Relaxed point defects in GeGaLiO4 (R3)

Each is one defect in a periodic cell, named by the atoms that it adds and removes. Nearby atoms may have rearranged, and its site needn't be the most stable one. Unless it was free, the lattice is the bulk crystal's, which may come from another functional.

One interstitial H atom (Ga12Ge12HLi12O48, charge +1), loosely relaxed in HSE06:
85
Lattice="6.9758 4.0275 -6.1937 -6.9758 4.0275 -6.1937 0 8.0549 6.1937" pbc="T T T"
O -2.17 6.629 -10.125
O 2.337 6.878 -10.113
O -0.162 10.659 -10.142
O 1.986 9.576 -8.563
Li -1.604 5.8 -8.525
Li 2.801 7.794 -8.492
Li -1.169 10.629 -8.511
Ga 1.235 5.448 -6.95
Ga -2.865 8.362 -6.965
O -2.108 6.67 -6.867
Ga 1.626 10.396 -6.944
O 2.316 6.921 -6.842
O -0.19 10.686 -6.83
O -2.374 4.134 -5.726
O 0.119 5.458 -5.484
O 4.597 8.02 -5.474
O -2.269 9.242 -5.48
O 2.142 9.433 -5.483
Ga -4.279 3.81 -5.393
Ge -1.592 5.8 -5.449
Ga 5.735 6.59 -5.417
Ge 2.85 7.821 -5.427
Ge -1.23 10.663 -5.416
Ga -1.599 13.78 -5.41
O 4.663 5.1 -5.306
O -4.869 5.519 -5.287
O -2.274 12.078 -5.341
O 0.231 13.587 -5.287
O 2.389 4.03 -3.856
Ge 4.135 4.238 -3.875
Li 1.198 5.514 -3.862
Ge -5.392 6.407 -3.857
O -2.063 6.48 -3.917
O 2.341 7.071 -3.911
O -4.684 8.011 -3.857
Li -2.811 8.307 -3.88
Li 1.615 10.34 -3.872
O -0.324 10.589 -3.893
O 2.295 12.125 -3.861
Ge 1.246 13.527 -3.862
O 4.819 10.625 -3.753
O -0.164 2.545 -3.747
O -4.572 10.922 -3.726
O -2.263 3.986 -2.447
O 4.651 5.033 -2.385
O 0.318 13.592 -2.361
Ge -1.219 2.568 -2.338
Ga -1.597 5.684 -2.305
Ga 2.841 7.842 -2.318
O 4.648 8.119 -2.332
Ge 5.347 9.732 -2.335
Ga -1.193 10.541 -2.301
Ge -4.155 11.835 -2.3
O 0.227 5.522 -2.201
O -2.313 9.1 -2.205
O 2.08 9.516 -2.199
O -2.374 11.995 -2.008
Li 1.608 2.321 -0.778
O -0.32 2.523 -0.82
O 2.295 4.093 -0.76
Ge 1.249 5.507 -0.774
O -2.18 6.598 -0.846
O 2.346 6.89 -0.844
O -4.596 8.043 -0.769
Ge -2.853 8.229 -0.776
Li -5.823 9.5 -0.776
Ge 1.615 10.405 -0.765
O 4.96 10.548 -0.814
O -0.143 10.63 -0.819
O -4.714 11.1 -0.794
O 2.305 12.02 -0.755
Li 4.195 12.322 -0.78
H -2.337 12.092 -0.602
O 0.327 5.587 0.73
O -2.336 9.024 0.717
O 2.024 9.569 0.734
Li -1.626 5.754 0.786
Li 2.81 7.793 0.783
Li -1.115 10.508 0.806
Ga 1.217 5.468 2.34
Ga -2.856 8.29 2.339
Ga 1.664 10.403 2.341
O 0.123 5.514 3.796
O -2.281 9.222 3.801
O 2.211 9.448 3.81

One interstitial H atom (Ga12Ge12HLi12O48, charge -1), loosely relaxed in HSE06:
85
Lattice="6.9758 4.0275 -6.1937 -6.9758 4.0275 -6.1937 0 8.0549 6.1937" pbc="T T T"
O -2.16 6.636 -10.14
H 0.502 8.847 -10.099
Li -1.639 5.736 -8.521
Li 2.825 7.805 -8.509
Li -1.162 10.695 -8.541
Ga 1.21 5.459 -6.967
Ga -2.828 8.302 -6.958
Ga 1.66 10.422 -6.953
O -2.076 6.625 -6.864
O 2.322 6.914 -6.852
O -0.179 10.66 -6.854
O -2.281 4.068 -5.467
O 0.134 5.471 -5.5
O 4.55 8.081 -5.503
O -2.285 9.237 -5.486
O 2.089 9.443 -5.456
Ga -4.111 3.856 -5.442
O -4.644 5.596 -5.36
Ge -1.622 5.698 -5.435
Ga 5.743 6.697 -5.388
Ge 2.816 7.843 -5.441
Ge -1.224 10.645 -5.437
O -2.277 12.059 -5.435
Ga -1.602 13.761 -5.413
O 4.699 5.161 -5.28
O 0.226 13.569 -5.297
O -4.588 2.858 -3.973
O 6.806 7.103 -3.984
O 2.423 4.023 -3.876
Ge 4.17 4.254 -3.876
Li 1.178 5.499 -3.882
Ge -5.548 6.124 -3.869
O -1.93 6.541 -3.92
O 2.339 7.068 -3.919
Li -2.887 8.239 -3.875
Li 1.6 10.379 -3.871
O -0.324 10.573 -3.915
Ge 1.269 13.579 -3.888
O -4.707 7.794 -3.796
O 2.304 12.157 -3.836
O -0.143 2.594 -3.741
O 4.804 10.643 -3.741
O -4.675 10.791 -3.737
O -2.247 4 -2.362
O 4.681 5.03 -2.374
Ge -4.156 11.76 -2.372
O -2.403 12.022 -2.376
O 0.327 13.622 -2.391
Ge -1.188 2.598 -2.324
O -4.803 5.575 -2.283
Ga -1.608 5.713 -2.319
Ga 2.819 7.849 -2.323
O 4.618 8.142 -2.321
Ge 5.342 9.747 -2.326
Ga -1.249 10.605 -2.325
O 0.229 5.492 -2.205
O -2.331 9.123 -2.205
O 2.076 9.53 -2.215
O 2.311 6.901 -0.856
O -0.152 10.65 -0.863
Li 1.656 2.292 -0.779
O -0.304 2.526 -0.796
O 2.325 4.09 -0.815
Ge 1.254 5.484 -0.781
O -2.133 6.643 -0.84
Ge -2.84 8.26 -0.766
Li -5.793 9.557 -0.776
Ge 1.599 10.42 -0.783
O 4.942 10.565 -0.803
O -4.628 11.079 -0.81
O 2.302 12.032 -0.769
Li 4.205 12.364 -0.766
O -4.582 8.08 -0.661
O 0.333 5.55 0.716
O -2.286 9.029 0.73
O 2.009 9.572 0.712
Li -1.603 5.787 0.786
Li 2.771 7.721 0.811
Li -1.143 10.613 0.787
Ga 1.17 5.199 2.348
Ga -2.847 8.325 2.342
Ga 1.678 10.396 2.335
O 0.11 5.53 3.829
O -2.245 9.24 3.805
O 2.152 9.374 3.767

One interstitial H atom (Ga12Ge12HLi12O48, atomic moments summing to 0.7 μB), relaxed in HSE06:
85
Lattice="6.9758 4.0275 -6.1937 -6.9758 4.0275 -6.1937 0 8.0549 6.1937" pbc="T T T"
O -2.115 6.663 -10.114
O -0.154 10.628 -10.13
O 0.367 5.601 -8.577
Li -1.543 5.875 -8.495
Li 2.797 7.806 -8.52
Li -1.168 10.628 -8.495
Ga 1.225 5.476 -6.954
Ga -2.859 8.344 -6.945
Ga 1.632 10.419 -6.937
O -2.071 6.688 -6.823
O 2.303 6.956 -6.843
O -0.195 10.632 -6.809
O -2.346 4.124 -5.564
Ga -4.198 3.843 -5.457
O 0.121 5.471 -5.488
O -2.314 9.261 -5.459
O 2.164 9.459 -5.477
Ge -1.615 5.75 -5.415
Ga 5.753 6.606 -5.412
Ge 2.833 7.829 -5.415
O 4.58 8.009 -5.422
Ge -1.23 10.649 -5.39
Ga -1.611 13.76 -5.382
O 4.664 5.121 -5.3
O -4.833 5.557 -5.284
O -2.288 12.055 -5.301
O 0.22 13.537 -5.295
O -4.643 2.893 -3.971
O 2.402 4.03 -3.874
Ge 4.144 4.251 -3.87
Li 1.184 5.485 -3.884
Ge -5.373 6.429 -3.864
O -2.045 6.517 -3.893
O 2.289 7.079 -3.91
O -4.716 8.063 -3.855
Li -2.821 8.313 -3.862
Li 1.643 10.366 -3.867
O -0.296 10.554 -3.888
O 2.319 12.151 -3.87
Ge 1.273 13.563 -3.892
O -0.132 2.547 -3.739
O 4.823 10.601 -3.724
Ge -4.187 11.753 -2.465
O -2.26 3.975 -2.394
O 4.643 5.034 -2.367
O -4.959 5.589 -2.364
Ge -1.193 2.571 -2.336
Ga -1.614 5.684 -2.304
Ga 2.777 7.813 -2.298
O 4.583 8.069 -2.281
Ge 5.299 9.677 -2.302
Ga -1.118 10.532 -2.265
O 0.209 5.476 -2.235
O -2.273 9.108 -2.19
O 2.126 9.534 -2.199
O -2.078 12.095 -1.936
H -2.176 12.105 -0.938
Li 1.642 2.275 -0.797
O -0.305 2.516 -0.812
O 2.303 4.075 -0.785
Ge 1.199 5.442 -0.788
O -2.187 6.603 -0.842
O 2.23 6.881 -0.83
O -4.585 8.066 -0.76
Ge -2.838 8.244 -0.767
Li -5.816 9.546 -0.796
O -0.08 10.526 -0.771
O 4.934 10.522 -0.791
O -4.734 11.148 -0.834
O 2.312 12.056 -0.788
Li 4.212 12.33 -0.773
Ge 1.679 10.417 -0.749
O 0.203 5.37 0.664
O -2.306 9.011 0.732
O 2.155 9.619 0.74
Li -1.684 5.739 0.785
Li 2.737 7.782 0.782
Li -1.13 10.572 0.822
Ga 1.068 5.448 2.301
O 1.796 7.109 2.324
Ga -2.828 8.281 2.351
Ga 1.702 10.378 2.364
O 0.051 5.338 3.822
O -2.248 9.215 3.805
O 2.283 9.455 3.813
